Relaxed crystal structures

MnNiAs (P-62m), relaxed in r2SCAN:
{"group": "P-62m", "cell": {"a": 6.155, "c": 3.751}, "sites": [["Mn", "3f", 0.414, 0, 0], ["Ni", "3g", 0.7525, 0, 0.5], ["As", "1a", 0, 0, 0], ["As", "2d", "1/3", "2/3", 0.5]]}

MnNiSb (F-43m), relaxed in r2SCAN:
{"group": "F-43m", "cell": {"a": 5.89}, "sites": [["Mn", "4a", 0, 0, 0], ["Ni", "4c", 0.25, 0.25, 0.25], ["Sb", "4b", 0.5, 0.5, 0.5]]}

Mn6Ni16As7 (Fm-3m), relaxed in r2SCAN:
{"group": "Fm-3m", "cell": {"a": 11.264}, "sites": [["Mn", "24e", 0.3138, 0, 0], ["Ni", "32f", 0.1178, 0.1178, 0.1178], ["Ni", "32f", 0.3343, 0.3343, 0.3343], ["As", "4a", 0, 0, 0], ["As", "24d", 0, 0.25, 0.25]]}

MnNiGe (Pnma), relaxed in r2SCAN:
{"group": "Pnma", "cell": {"a": 6.094, "b": 3.678, "c": 7.05}, "sites": [["Mn", "4c", 0.0305, 0.25, 0.1786], ["Ni", "4c", 0.1429, 0.25, 0.56], ["Ge", "4c", 0.2595, 0.25, 0.874]]}

MnNiSi (Pnma), relaxed in r2SCAN:
{"group": "Pnma", "cell": {"a": 5.934, "b": 3.532, "c": 6.852}, "sites": [["Mn", "4c", 0.0291, 0.25, 0.1714], ["Ni", "4c", 0.1412, 0.25, 0.5602], ["Si", "4c", 0.2629, 0.25, 0.8709]]}

Mn6Ni16Si7 (Fm-3m), relaxed in r2SCAN:
{"group": "Fm-3m", "cell": {"a": 11.044}, "sites": [["Mn", "24e", 0.3007, 0, 0], ["Ni", "32f", 0.1179, 0.1179, 0.1179], ["Ni", "32f", 0.3337, 0.3337, 0.3337], ["Si", "4a", 0, 0, 0], ["Si", "24d", 0, 0.25, 0.25]]}

Ni2MnGa (I4/mmm), relaxed in r2SCAN:
{"group": "I4/mmm", "cell": {"a": 3.88, "c": 6.371}, "sites": [["Ni", "4d", 0, 0.5, 0.25], ["Mn", "2a", 0, 0, 0], ["Ga", "2b", 0, 0, 0.5]]}

Ni2MnSn (Fm-3m), relaxed in r2SCAN:
{"group": "Fm-3m", "cell": {"a": 6.019}, "sites": [["Ni", "8c", 0.25, 0.25, 0.25], ["Mn", "4a", 0, 0, 0], ["Sn", "4b", 0.5, 0.5, 0.5]]}

Mn3Ni9Ga4 (P4/mmm), relaxed in r2SCAN:
{"group": "P4/mmm", "cell": {"a": 5.39, "c": 6.478}, "sites": [["Mn", "1a", 0, 0, 0], ["Mn", "2e", 0, 0.5, 0.5], ["Ni", "1c", 0.5, 0.5, 0], ["Ni", "8r", 0.2544, 0.2544, 0.2476], ["Ga", "1b", 0, 0, 0.5], ["Ga", "1d", 0.5, 0.5, 0.5], ["Ga", "2f", 0, 0.5, 0]]}

Ni2MnGa (Fm-3m), relaxed in r2SCAN:
{"group": "Fm-3m", "cell": {"a": 5.769}, "sites": [["Ni", "8c", 0.25, 0.25, 0.25], ["Mn", "4a", 0, 0, 0], ["Ga", "4b", 0.5, 0.5, 0.5]]}

Mn3Ni9Ga4 (Pm-3m), relaxed in r2SCAN:
{"group": "Pm-3m", "cell": {"a": 5.734}, "sites": [["Mn", "3c", 0, 0.5, 0.5], ["Ni", "1a", 0, 0, 0], ["Ni", "8g", 0.2459, 0.2459, 0.2459], ["Ga", "1b", 0.5, 0.5, 0.5], ["Ga", "3d", 0.5, 0, 0]]}
